Relaxed structures from a DFT study of Co at the coincidence interface of Rh(111) with β-Si3N4(0001)

They can include metastable forms and reference structures, such as a clean host or a free molecule. Learned potentials proposed many of the starting structures, and made any amorphous part.

A periodic cell (CoN96Rh124Si72, net moment 3.1 μB), relaxed in r2SCAN with the first 67 atoms held:
293
Lattice="13.4368 0 0 -6.7184 11.6366 0 0 0 22.7301" pbc="T T T"
Rh 10.272 2.327 1.402
Rh 6.217 4.758 1.366
Rh -0.51 6.887 1.366
Rh 3.595 9.337 1.402
Rh -5.709 11.634 1.366
Rh -0.433 11.614 1.402
Rh -0.466 2.345 1.535
Rh 4.921 2.306 1.535
Rh 8.904 4.659 1.485
Rh 2.261 6.991 1.535
Rh -1.768 9.264 1.485
Rh 6.298 9.356 1.485
Rh 11.728 0.051 1.618
Rh 7.529 2.377 1.618
Rh 0.896 9.215 1.618
Rh 3.647 0.031 1.661
Rh 8.957 0.002 1.681
Rh 2.267 2.318 1.717
Rh -1.8 4.586 1.661
Rh 0.871 4.637 1.717
Rh 3.578 4.687 1.717
Rh -3.114 6.835 1.651
Rh 4.869 7.025 1.661
Rh 7.474 7.039 1.651
Rh -4.362 9.404 1.651
N 11.208 1.064 20.898
N 2.041 1.397 20.892
N 6.912 1.42 20.898
N 4.489 4.951 20.892
N 0.186 5.294 20.892
N 8.804 5.269 20.897
N -2.246 8.872 20.897
N 6.876 9.138 20.897
N 2.033 9.158 20.898
Si 5.164 1.6 20.961
Si -1.199 2.488 20.961
Si 9.484 3.67 20.998
Si -1.53 5.523 21.014
Si 5.545 6.323 21.014
Si 2.751 7.554 20.961
Si 5.152 9.348 20.998
Si -1.201 10.26 20.998
Si -4.018 11.432 21.014
N -2.229 3.908 21.07
N 4.496 7.736 21.07
N -2.269 11.634 21.07
N 2.239 3.881 22.198
N 8.957 0.002 22.286
Si 10.708 0.246 22.33
Si 7.87 1.396 22.33
Si 1.521 2.25 22.301
N -0.155 2.424 22.279
N 4.697 2.535 22.279
Si 4.01 4.075 22.301
Si 1.185 5.318 22.301
N 2.175 6.682 22.279
N -4.48 7.76 22.282
Si 1.574 10 22.33
N 9.006 2.753 22.417
Si 8.342 6.039 22.371
N 6.59 6.101 22.415
N -1.86 6.539 22.415
Si -2.683 8.087 22.371
Si 7.775 9.152 22.371
N 4.597 10.22 22.417
N -0.169 10.305 22.417
N -4.733 10.638 22.415
Rh 6.281 1.531 3.692
Rh 11.612 1.55 3.692
Rh 8.923 6.185 3.75
Rh -3.106 8.519 3.75
Rh 2.245 8.557 3.693
Rh 0.878 1.531 3.764
Rh 3.624 1.552 3.827
Rh 8.947 1.56 3.801
Rh -0.474 3.839 3.829
Rh 4.944 3.879 3.764
Rh 7.598 3.888 3.805
Rh 10.294 3.858 3.803
Rh -1.785 6.196 3.797
Rh 0.878 6.227 3.764
Rh 3.554 6.247 3.827
Rh 6.248 6.203 3.793
Rh -0.454 8.522 3.812
Rh 4.904 8.55 3.797
Rh 7.604 8.572 3.75
Rh -4.478 10.877 3.795
Rh -1.777 10.868 3.81
Rh 0.878 10.852 3.8
Rh 3.587 10.857 3.805
Rh 6.277 10.863 3.811
Rh 2.234 3.877 3.876
Rh 8.95 7.759 5.883
Rh 2.216 0.788 5.953
Rh 4.942 0.784 5.996
Rh 7.609 0.787 5.96
Rh 10.3 0.764 5.96
Rh 12.963 0.779 5.978
Rh 0.868 3.104 6.019
Rh 3.584 3.082 6.015
Rh 6.269 3.087 5.98
Rh 8.959 3.112 5.989
Rh 11.633 3.075 5.994
Rh -0.436 5.438 5.956
Rh 2.244 5.448 6.012
Rh 4.916 5.41 5.953
Rh 7.598 5.426 5.963
Rh 10.289 5.431 5.965
Rh -1.792 7.751 5.973
Rh 0.894 7.771 5.992
Rh 3.552 7.777 5.989
Rh 6.265 7.765 5.961
Rh -5.828 10.094 5.971
Rh -3.141 10.082 5.973
Rh -0.47 10.088 6.005
Rh 2.211 10.083 5.961
Rh 4.92 10.074 5.997
Rh 0.864 0.008 8.132
Rh 3.554 0.025 8.125
Rh 6.265 4.627 8.133
Rh -1.761 4.665 8.1
Rh 4.907 6.944 8.097
Rh -3.188 7.001 8.136
Rh -0.439 6.999 8.149
Rh 7.64 7.002 8.127
Rh -4.493 9.261 8.132
Rh 2.215 11.627 8.15
Rh 6.247 0.035 8.193
Rh 2.221 2.321 8.169
Rh 10.322 2.295 8.161
Rh 7.641 2.365 8.183
Rh 3.581 4.646 8.162
Rh 0.893 4.664 8.163
Rh 8.986 4.666 8.175
Rh -1.842 9.331 8.196
Rh 0.811 9.326 8.224
Rh 3.524 9.287 8.165
Rh 6.253 9.268 8.182
Rh 4.927 11.579 8.196
Rh -0.438 2.317 8.272
Rh 4.913 2.342 8.269
Rh 2.215 6.969 8.277
Rh 6.324 6.201 10.177
Rh -1.836 6.257 10.183
Rh -4.524 10.796 10.178
Co -1.891 11.034 10.235
Rh 8.981 1.545 10.32
Rh 10.463 3.832 10.297
Rh 2.236 3.87 10.3
Rh 4.793 8.402 10.298
Rh 3.547 10.807 10.338
Rh 11.622 1.399 10.363
Rh 6.38 1.647 10.354
Rh 7.684 3.92 10.45
Rh 2.082 8.604 10.374
Rh 6.247 10.78 10.441
Rh 0.77 10.891 10.399
Rh 0.93 1.461 10.516
Rh 3.547 1.677 10.508
Rh -0.304 3.817 10.508
Rh 4.971 3.941 10.516
Rh 3.462 6.096 10.521
Rh 0.805 6.194 10.499
Rh 8.974 6.193 10.452
Rh 7.589 8.499 10.471
Rh -3.187 8.559 10.46
Rh -0.581 8.585 10.492
N -2.121 8.743 12.249
N 2.096 1.353 12.275
Si 9.317 3.698 12.328
N 4.502 5 12.277
N 0.154 5.261 12.275
N 8.648 5.282 12.29
Si -1.567 5.547 12.309
Si 5.611 6.351 12.316
N 6.979 9.265 12.291
Si 5.271 9.484 12.327
Si -1.081 10.147 12.295
Si -3.991 11.355 12.302
N -2.219 11.501 12.325
N 11.252 1.205 12.391
N 6.793 1.334 12.373
Si 5.098 1.55 12.356
Si -1.178 2.573 12.366
N 11.087 3.942 12.381
Si 2.837 7.502 12.369
N 4.604 7.826 12.384
N 2.165 9.067 12.392
N 8.974 0.001 13.618
N 2.253 3.873 13.581
N -4.451 7.766 13.647
Si 10.713 0.242 13.678
Si 7.89 1.382 13.674
Si 1.573 2.271 13.671
Si 3.979 4.086 13.672
Si 1.204 5.263 13.673
Si 8.252 6.177 13.71
Si -2.707 7.939 13.684
Si 7.961 9.181 13.709
Si 1.591 10.011 13.681
N -0.16 2.506 13.768
N 4.654 2.472 13.758
N 8.881 2.831 13.751
N -2.016 6.356 13.771
N 6.531 6.353 13.782
N 2.264 6.654 13.768
N -0.156 10.164 13.753
N 4.743 10.291 13.753
N -4.457 10.575 13.776
N 2.019 1.416 15.148
N -2.237 3.873 15.148
N 4.498 4.908 15.145
N 0.233 5.307 15.146
N -2.215 8.789 15.148
N 4.502 0.001 15.153
N 11.209 1.045 15.168
N 6.945 1.419 15.164
Si 5.204 1.613 15.18
Si -1.189 2.456 15.182
Si 9.442 3.688 15.174
N 8.737 5.302 15.16
Si -1.519 5.481 15.186
Si 5.519 6.344 15.191
Si 2.733 7.569 15.185
N 4.483 7.767 15.153
N 2.032 9.175 15.17
N 6.956 9.191 15.158
Si 5.205 9.381 15.174
Si -1.179 10.211 15.17
Si -3.965 11.452 15.19
N 8.966 0.001 16.591
Si 10.712 0.193 16.597
Si 7.926 1.417 16.596
Si 1.538 2.268 16.591
N -0.213 2.445 16.62
N 4.722 2.468 16.616
N 8.947 2.853 16.622
N 2.247 3.879 16.575
Si 3.997 4.071 16.591
Si 1.206 5.298 16.593
Si 8.256 6.151 16.605
N -1.996 6.345 16.626
N 6.502 6.324 16.633
N 2.232 6.727 16.621
N -4.47 7.76 16.597
Si -2.721 7.951 16.595
Si 7.928 9.18 16.605
Si 1.54 10.029 16.599
N -0.213 10.199 16.623
N 4.726 10.227 16.622
N -4.48 10.61 16.63
N 11.217 1.028 18.045
N 2.005 1.41 18.039
N 6.947 1.441 18.043
N 4.503 4.909 18.038
N 0.223 5.322 18.037
N 8.728 5.292 18.049
N -2.219 8.79 18.043
N 2.006 9.173 18.046
N 6.943 9.197 18.047
N 4.482 0 18.085
Si 5.193 1.61 18.059
Si -1.197 2.462 18.06
Si 9.455 3.689 18.072
N -2.236 3.883 18.083
Si -1.529 5.496 18.081
Si 5.528 6.34 18.084
Si 2.736 7.569 18.062
N 4.486 7.758 18.085
Si 5.191 9.368 18.072
Si -1.195 10.221 18.07
Si -3.985 11.443 18.084
N 8.959 0.002 19.508
Si 10.709 0.184 19.48
Si 7.927 1.425 19.48
Si 1.526 2.269 19.475
N -0.224 2.453 19.494
N 4.711 2.46 19.492
N 8.964 2.845 19.523
N 2.241 3.881 19.488
Si 3.995 4.067 19.474
Si 1.202 5.306 19.476
Si 8.26 6.146 19.492
N 6.51 6.319 19.533
N -2.005 6.359 19.529
N 2.237 6.729 19.494
N -4.477 7.76 19.512
Si -2.729 7.961 19.488
Si 7.912 9.172 19.492
Si 1.524 10.032 19.48
N -0.224 10.22 19.523
N 4.702 10.213 19.522
N -4.5 10.601 19.532

A periodic cell (CoN96Rh124Si72, net moment 3.7 μB), relaxed in r2SCAN with the first 67 atoms held:
293
Lattice="13.4368 0 0 -6.7184 11.6366 0 0 0 22.7301" pbc="T T T"
Rh 10.272 2.327 1.402
Rh 6.217 4.758 1.366
Rh -0.51 6.887 1.366
Rh 3.595 9.337 1.402
Rh -5.709 11.634 1.366
Rh -0.433 11.614 1.402
Rh -0.466 2.345 1.535
Rh 4.921 2.306 1.535
Rh 8.904 4.659 1.485
Rh 2.261 6.991 1.535
Rh -1.768 9.264 1.485
Rh 6.298 9.356 1.485
Rh 11.728 0.051 1.618
Rh 7.529 2.377 1.618
Rh 0.896 9.215 1.618
Rh 3.647 0.031 1.661
Rh 8.957 0.002 1.681
Rh 2.267 2.318 1.717
Rh -1.8 4.586 1.661
Rh 0.871 4.637 1.717
Rh 3.578 4.687 1.717
Rh -3.114 6.835 1.651
Rh 4.869 7.025 1.661
Rh 7.474 7.039 1.651
Rh -4.362 9.404 1.651
N 11.208 1.064 20.898
N 2.041 1.397 20.892
N 6.912 1.42 20.898
N 4.489 4.951 20.892
N 0.186 5.294 20.892
N 8.804 5.269 20.897
N -2.246 8.872 20.897
N 6.876 9.138 20.897
N 2.033 9.158 20.898
Si 5.164 1.6 20.961
Si -1.199 2.488 20.961
Si 9.484 3.67 20.998
Si -1.53 5.523 21.014
Si 5.545 6.323 21.014
Si 2.751 7.554 20.961
Si 5.152 9.348 20.998
Si -1.201 10.26 20.998
Si -4.018 11.432 21.014
N -2.229 3.908 21.07
N 4.496 7.736 21.07
N -2.269 11.634 21.07
N 2.239 3.881 22.198
N 8.957 0.002 22.286
Si 10.708 0.246 22.33
Si 7.87 1.396 22.33
Si 1.521 2.25 22.301
N -0.155 2.424 22.279
N 4.697 2.535 22.279
Si 4.01 4.075 22.301
Si 1.185 5.318 22.301
N 2.175 6.682 22.279
N -4.48 7.76 22.282
Si 1.574 10 22.33
N 9.006 2.753 22.417
Si 8.342 6.039 22.371
N 6.59 6.101 22.415
N -1.86 6.539 22.415
Si -2.683 8.087 22.371
Si 7.775 9.152 22.371
N 4.597 10.22 22.417
N -0.169 10.305 22.417
N -4.733 10.638 22.415
Rh 6.288 1.533 3.69
Rh 11.617 1.552 3.689
Rh -3.102 8.511 3.741
Rh 2.249 8.558 3.693
Rh 0.881 1.533 3.764
Rh 3.627 1.549 3.83
Rh 8.954 1.564 3.797
Rh -0.469 3.838 3.829
Rh 4.946 3.877 3.767
Rh 7.602 3.887 3.807
Rh 10.296 3.858 3.804
Rh -1.781 6.191 3.791
Rh 0.882 6.225 3.761
Rh 3.559 6.247 3.827
Rh 6.252 6.202 3.793
Rh 8.925 6.184 3.751
Rh -0.453 8.521 3.81
Rh 4.909 8.549 3.797
Rh 7.61 8.573 3.75
Rh -4.47 10.879 3.799
Rh -1.777 10.869 3.81
Rh 0.881 10.855 3.8
Rh 3.593 10.858 3.801
Rh 6.285 10.866 3.81
Rh 2.239 3.874 3.879
Rh -4.479 7.761 5.882
Rh 2.238 0.774 5.982
Rh 4.936 0.775 6.003
Rh 7.617 0.788 5.958
Rh 10.308 0.766 5.953
Rh 12.974 0.78 5.978
Rh 0.877 3.1 6.02
Rh 3.589 3.075 6.021
Rh 6.272 3.084 5.986
Rh 8.963 3.113 5.992
Rh 11.641 3.076 5.99
Rh -0.43 5.437 5.952
Rh 2.252 5.446 6.012
Rh 4.922 5.407 5.955
Rh 7.604 5.426 5.962
Rh 10.294 5.436 5.965
Rh -1.787 7.757 5.97
Rh 0.902 7.77 5.982
Rh 3.562 7.774 5.989
Rh 6.275 7.765 5.961
Rh -5.819 10.095 5.973
Rh -3.135 10.09 5.984
Rh -0.464 10.087 5.999
Rh 2.22 10.084 5.958
Rh 4.93 10.075 5.992
Rh 0.876 0.011 8.129
Co 3.555 0.038 8.104
Rh 8.966 0 8.134
Rh 6.277 4.635 8.136
Rh -1.755 4.667 8.098
Rh 4.917 6.945 8.097
Rh -3.177 7.009 8.131
Rh -0.428 6.992 8.137
Rh 7.648 7.007 8.129
Rh -4.477 9.276 8.13
Rh 6.264 0.043 8.159
Rh 2.235 2.314 8.172
Rh 10.336 2.308 8.157
Rh 7.647 2.368 8.188
Rh 3.59 4.642 8.164
Rh 0.896 4.673 8.164
Rh 8.993 4.673 8.178
Rh -1.831 9.347 8.179
Rh 0.832 9.319 8.202
Rh 3.542 9.287 8.159
Rh 6.266 9.274 8.18
Rh 4.932 11.585 8.189
Rh -0.426 2.319 8.27
Rh 4.919 2.331 8.267
Rh 2.228 6.969 8.271
Rh 6.338 6.204 10.184
Rh -1.827 6.267 10.182
Rh -4.502 10.827 10.163
Rh 9.001 1.556 10.322
Rh 10.47 3.844 10.294
Rh 2.242 3.878 10.297
Rh 4.811 8.405 10.296
Rh 3.565 10.811 10.336
Rh 0.865 10.898 10.333
Rh -1.861 11.028 10.263
Rh 11.635 1.406 10.361
Rh 6.396 1.62 10.359
Rh 2.109 8.604 10.364
Rh 6.264 10.784 10.432
Rh 0.929 1.471 10.507
Rh 3.539 1.694 10.494
Rh -0.297 3.831 10.511
Rh 4.978 3.948 10.509
Rh 7.683 3.913 10.451
Rh 3.467 6.098 10.518
Rh 0.807 6.213 10.508
Rh 8.988 6.212 10.459
Rh 7.59 8.505 10.461
Rh -3.16 8.573 10.453
Rh -0.522 8.581 10.462
N 2.072 1.362 12.279
Si 9.308 3.695 12.326
N 4.493 4.999 12.276
N 0.142 5.27 12.276
N 8.638 5.281 12.285
Si -1.581 5.554 12.312
Si 5.602 6.349 12.315
N -2.163 8.723 12.276
N 6.973 9.274 12.287
Si 5.264 9.487 12.325
Si -1.13 10.106 12.313
Si -4.023 11.369 12.307
N 11.239 1.21 12.389
N 6.771 1.36 12.387
Si 5.081 1.561 12.36
Si -1.189 2.579 12.367
N 11.078 3.947 12.381
Si 2.83 7.5 12.369
N 4.599 7.826 12.382
N 2.153 9.06 12.389
N -2.242 11.503 12.364
N 8.959 0.001 13.613
N 2.239 3.878 13.583
Si 10.7 0.244 13.675
Si 7.877 1.386 13.674
Si 1.558 2.277 13.675
Si 3.965 4.091 13.674
Si 1.192 5.267 13.675
Si 8.236 6.17 13.71
N -4.475 7.759 13.659
Si -2.735 7.929 13.704
Si 7.945 9.18 13.71
Si 1.579 10.009 13.674
N -0.171 10.155 13.746
N -0.174 2.511 13.77
N 4.633 2.476 13.764
N 8.875 2.831 13.752
N 6.517 6.347 13.782
N -2.034 6.35 13.779
N 2.257 6.653 13.769
N 4.733 10.293 13.752
N -4.477 10.578 13.778
N 4.491 0.001 15.149
N 2.008 1.418 15.149
N 4.486 4.91 15.148
N 0.223 5.31 15.148
N 11.198 1.044 15.167
N 6.934 1.42 15.166
Si 5.193 1.614 15.181
Si -1.2 2.456 15.184
Si 9.433 3.687 15.174
N 11.19 3.871 15.153
N 8.725 5.298 15.16
Si -1.529 5.478 15.191
Si 5.508 6.345 15.193
Si 2.724 7.57 15.184
N 4.473 7.769 15.153
N -2.229 8.788 15.157
N 2.021 9.176 15.166
N 6.944 9.191 15.16
Si 5.194 9.382 15.174
Si -1.19 10.208 15.17
Si -3.978 11.453 15.19
N 8.957 0.001 16.59
Si 10.704 0.194 16.597
Si 7.918 1.417 16.597
Si 1.53 2.269 16.593
N -0.221 2.444 16.621
N 4.713 2.468 16.618
N 8.94 2.852 16.624
N 2.239 3.88 16.577
Si 3.989 4.071 16.592
Si 1.199 5.299 16.593
Si 8.248 6.15 16.605
N -2.005 6.343 16.631
N 6.494 6.324 16.632
N 2.225 6.729 16.621
N -4.479 7.759 16.601
Si -2.73 7.95 16.603
Si 7.919 9.179 16.605
Si 1.532 10.03 16.597
N -0.221 10.198 16.621
N 4.717 10.227 16.623
N -4.489 10.61 16.631
N 11.211 1.028 18.045
N 2.001 1.41 18.039
N 6.942 1.44 18.044
N 4.498 4.909 18.039
N 0.218 5.322 18.039
N 8.722 5.291 18.049
N -2.224 8.79 18.047
N 2 9.173 18.044
N 6.938 9.197 18.048
N 4.477 0 18.084
Si 5.188 1.61 18.06
Si -1.202 2.462 18.061
Si 9.45 3.689 18.072
N -2.241 3.883 18.085
Si -1.534 5.495 18.084
Si 5.523 6.34 18.085
Si 2.731 7.57 18.061
N 4.48 7.759 18.085
Si 5.186 9.368 18.072
Si -1.2 10.221 18.071
Si -3.991 11.443 18.084
N 8.957 0.002 19.508
Si 10.706 0.184 19.48
Si 7.924 1.425 19.48
Si 1.523 2.269 19.475
N -0.226 2.453 19.494
N 4.708 2.46 19.493
N 8.961 2.845 19.523
N 2.239 3.881 19.489
Si 3.992 4.067 19.475
Si 1.2 5.306 19.476
Si 8.258 6.146 19.492
N 6.508 6.319 19.532
N -2.007 6.359 19.532
N 2.234 6.729 19.494
N -4.48 7.76 19.513
Si -2.732 7.961 19.491
Si 7.909 9.172 19.492
Si 1.522 10.032 19.48
N -0.226 10.22 19.522
N 4.699 10.213 19.523
N -4.502 10.601 19.532

A periodic cell (CoN96Rh124Si72, net moment 3.7 μB), relaxed in r2SCAN with the first 67 atoms held:
293
Lattice="13.4368 0 0 -6.7184 11.6366 0 0 0 22.7301" pbc="T T T"
Rh 10.272 2.327 1.402
Rh 6.217 4.758 1.366
Rh -0.51 6.887 1.366
Rh 3.595 9.337 1.402
Rh -5.709 11.634 1.366
Rh -0.433 11.614 1.402
Rh -0.466 2.345 1.535
Rh 4.921 2.306 1.535
Rh 8.904 4.659 1.485
Rh 2.261 6.991 1.535
Rh -1.768 9.264 1.485
Rh 6.298 9.356 1.485
Rh 11.728 0.051 1.618
Rh 7.529 2.377 1.618
Rh 0.896 9.215 1.618
Rh 3.647 0.031 1.661
Rh 8.957 0.002 1.681
Rh 2.267 2.318 1.717
Rh -1.8 4.586 1.661
Rh 0.871 4.637 1.717
Rh 3.578 4.687 1.717
Rh -3.114 6.835 1.651
Rh 4.869 7.025 1.661
Rh 7.474 7.039 1.651
Rh -4.362 9.404 1.651
N 11.208 1.064 20.898
N 2.041 1.397 20.892
N 6.912 1.42 20.898
N 4.489 4.951 20.892
N 0.186 5.294 20.892
N 8.804 5.269 20.897
N -2.246 8.872 20.897
N 6.876 9.138 20.897
N 2.033 9.158 20.898
Si 5.164 1.6 20.961
Si -1.199 2.488 20.961
Si 9.484 3.67 20.998
Si -1.53 5.523 21.014
Si 5.545 6.323 21.014
Si 2.751 7.554 20.961
Si 5.152 9.348 20.998
Si -1.201 10.26 20.998
Si -4.018 11.432 21.014
N -2.229 3.908 21.07
N 4.496 7.736 21.07
N -2.269 11.634 21.07
N 2.239 3.881 22.198
N 8.957 0.002 22.286
Si 10.708 0.246 22.33
Si 7.87 1.396 22.33
Si 1.521 2.25 22.301
N -0.155 2.424 22.279
N 4.697 2.535 22.279
Si 4.01 4.075 22.301
Si 1.185 5.318 22.301
N 2.175 6.682 22.279
N -4.48 7.76 22.282
Si 1.574 10 22.33
N 9.006 2.753 22.417
Si 8.342 6.039 22.371
N 6.59 6.101 22.415
N -1.86 6.539 22.415
Si -2.683 8.087 22.371
Si 7.775 9.152 22.371
N 4.597 10.22 22.417
N -0.169 10.305 22.417
N -4.733 10.638 22.415
Rh 6.284 1.534 3.693
Rh 11.621 1.552 3.691
Rh -3.103 8.519 3.749
Rh 2.25 8.557 3.692
Rh 7.61 8.572 3.749
Rh 0.887 1.537 3.768
Rh 3.626 1.558 3.828
Rh 8.956 1.563 3.797
Rh -0.476 3.84 3.82
Rh 4.961 3.884 3.751
Rh 7.607 3.889 3.807
Rh 10.296 3.858 3.803
Rh -1.781 6.193 3.794
Rh 0.883 6.223 3.763
Rh 3.56 6.244 3.828
Rh 6.255 6.206 3.796
Rh 8.928 6.185 3.751
Rh -0.451 8.52 3.807
Rh 4.91 8.55 3.798
Rh -4.473 10.88 3.793
Rh -1.774 10.87 3.805
Rh 0.884 10.854 3.797
Rh 3.594 10.858 3.803
Rh 6.284 10.867 3.812
Rh 2.241 3.875 3.881
Rh -4.48 7.759 5.883
Rh 2.225 0.796 5.959
Rh 4.948 0.787 5.988
Rh 7.62 0.789 5.955
Rh 10.312 0.764 5.957
Rh 12.98 0.78 5.984
Rh 0.894 3.096 6.039
Rh 3.582 3.081 6.025
Rh 6.274 3.086 5.983
Rh 8.967 3.113 5.99
Rh 11.647 3.075 5.993
Rh -0.427 5.431 5.954
Rh 2.253 5.441 6.015
Rh 4.924 5.405 5.953
Rh 7.603 5.425 5.967
Rh 10.297 5.429 5.965
Rh -1.785 7.751 5.964
Rh 0.904 7.766 5.979
Rh 3.564 7.772 5.989
Rh 6.276 7.764 5.96
Rh -5.819 10.096 5.974
Rh -3.134 10.081 5.97
Rh -0.46 10.086 5.991
Rh 2.223 10.081 5.958
Rh 4.933 10.075 5.995
Rh 0.887 0.032 8.137
Rh 3.549 0.046 8.101
Rh 6.269 4.623 8.132
Rh -1.749 4.663 8.098
Rh 4.921 6.946 8.097
Rh -3.177 7.001 8.132
Rh -0.435 6.999 8.135
Rh 7.653 7.004 8.13
Rh -4.477 9.266 8.131
Rh 2.242 11.635 8.135
Rh 6.272 0.043 8.155
Co 2.216 2.325 8.194
Rh 10.332 2.304 8.159
Rh 7.66 2.368 8.192
Rh 3.583 4.629 8.163
Rh 0.908 4.651 8.165
Rh 8.993 4.671 8.179
Rh -1.82 9.322 8.179
Rh 0.84 9.315 8.191
Rh 3.544 9.286 8.158
Rh 6.263 9.261 8.181
Rh 4.952 11.585 8.196
Rh -0.418 2.324 8.269
Rh 4.911 2.343 8.261
Rh 2.226 6.964 8.271
Rh 6.333 6.193 10.18
Rh -1.826 6.263 10.182
Rh -4.516 10.804 10.179
Rh 9.007 1.552 10.331
Rh 10.474 3.839 10.295
Rh 2.241 3.851 10.272
Rh 4.807 8.397 10.296
Rh 3.569 10.809 10.329
Rh 0.867 10.893 10.322
Rh -1.839 11.016 10.289
Rh 11.638 1.401 10.361
Rh 6.404 1.613 10.359
Rh -0.514 8.572 10.448
Rh 2.113 8.599 10.363
Rh 6.267 10.773 10.446
Rh 0.938 1.473 10.481
Rh 3.533 1.68 10.456
Rh -0.294 3.826 10.516
Rh 4.971 3.93 10.51
Rh 7.683 3.909 10.456
Rh 3.463 6.086 10.519
Rh 0.807 6.208 10.501
Rh 8.987 6.208 10.457
Rh 7.593 8.496 10.467
Rh -3.155 8.558 10.469
N 2.073 1.37 12.279
Si 9.307 3.693 12.326
N 4.487 4.996 12.273
N 0.14 5.267 12.275
N 8.634 5.279 12.284
Si -1.583 5.555 12.315
Si 5.597 6.345 12.311
N -2.178 8.725 12.291
N 6.967 9.28 12.284
Si 5.255 9.484 12.326
Si -1.141 10.1 12.327
Si -4.028 11.379 12.313
N 11.239 1.209 12.389
N 6.77 1.366 12.387
Si 5.082 1.566 12.353
Si -1.193 2.58 12.368
N 11.075 3.947 12.382
Si 2.826 7.498 12.368
N 4.595 7.824 12.383
N 2.148 9.059 12.388
N -2.244 11.509 12.37
N 8.956 0 13.612
N 2.235 3.878 13.588
Si 10.697 0.244 13.675
Si 7.875 1.386 13.674
Si 1.556 2.276 13.675
Si 3.96 4.091 13.673
Si 1.189 5.266 13.675
Si 8.23 6.168 13.709
N 8.953 7.759 13.662
Si -2.745 7.927 13.713
Si 7.941 9.183 13.709
Si 1.577 10.008 13.674
N -0.176 2.51 13.771
N 4.63 2.476 13.76
N 8.874 2.83 13.752
N -2.038 6.35 13.782
N 6.511 6.344 13.78
N 2.254 6.653 13.769
N -0.174 10.154 13.751
N 4.728 10.292 13.752
N -4.481 10.58 13.78
N 4.483 4.91 15.147
N 0.22 5.31 15.149
N 4.488 0 15.15
N 11.196 1.044 15.168
N 2.006 1.418 15.15
N 6.932 1.42 15.165
Si 5.19 1.614 15.178
Si -1.202 2.455 15.185
Si 9.431 3.687 15.175
N 11.188 3.87 15.154
N 8.722 5.297 15.16
Si -1.532 5.478 15.193
Si 5.504 6.344 15.191
Si 2.721 7.57 15.184
N 4.47 7.768 15.153
N -2.234 8.787 15.162
N 2.019 9.175 15.166
N 6.941 9.192 15.16
Si 5.19 9.382 15.175
Si -1.193 10.207 15.175
Si -3.981 11.454 15.192
N 8.955 0.001 16.589
Si 10.702 0.193 16.598
Si 7.915 1.417 16.596
Si 1.528 2.269 16.593
N -0.223 2.444 16.621
N 4.711 2.467 16.617
N 8.938 2.852 16.624
N 2.237 3.88 16.579
Si 3.986 4.071 16.592
Si 1.196 5.299 16.593
Si 8.245 6.149 16.605
N -2.007 6.342 16.633
N 6.491 6.324 16.631
N 2.223 6.728 16.621
N 8.956 7.759 16.603
Si -2.733 7.949 16.607
Si 7.917 9.178 16.605
Si 1.53 10.029 16.597
N -0.223 10.198 16.623
N 4.714 10.227 16.624
N -4.491 10.61 16.632
N 11.21 1.027 18.045
N 2 1.41 18.04
N 6.94 1.44 18.044
N 4.496 4.908 18.038
N 0.217 5.322 18.04
N 8.72 5.29 18.048
N -2.225 8.79 18.049
N 1.999 9.173 18.044
N 6.936 9.197 18.048
N 4.476 0 18.085
Si 5.186 1.61 18.059
Si -1.203 2.461 18.062
Si 9.448 3.688 18.072
N -2.242 3.882 18.086
Si -1.535 5.494 18.086
Si 5.521 6.34 18.084
Si 2.73 7.569 18.061
N 4.479 7.758 18.085
Si 5.184 9.368 18.073
Si -1.202 10.221 18.073
Si -3.992 11.443 18.085
N 8.957 0.002 19.508
Si 10.705 0.184 19.48
Si 7.924 1.425 19.48
Si 1.523 2.269 19.476
N -0.227 2.453 19.494
N 4.707 2.459 19.493
N 8.961 2.845 19.523
N 2.238 3.881 19.49
Si 3.992 4.066 19.475
Si 1.2 5.306 19.476
Si 8.257 6.145 19.492
N 6.507 6.319 19.532
N -2.008 6.358 19.533
N 2.234 6.729 19.494
N -4.481 7.759 19.513
Si -2.733 7.96 19.493
Si 7.909 9.172 19.492
Si 1.522 10.032 19.48
N -0.226 10.22 19.523
N 4.698 10.213 19.523
N -4.503 10.6 19.532
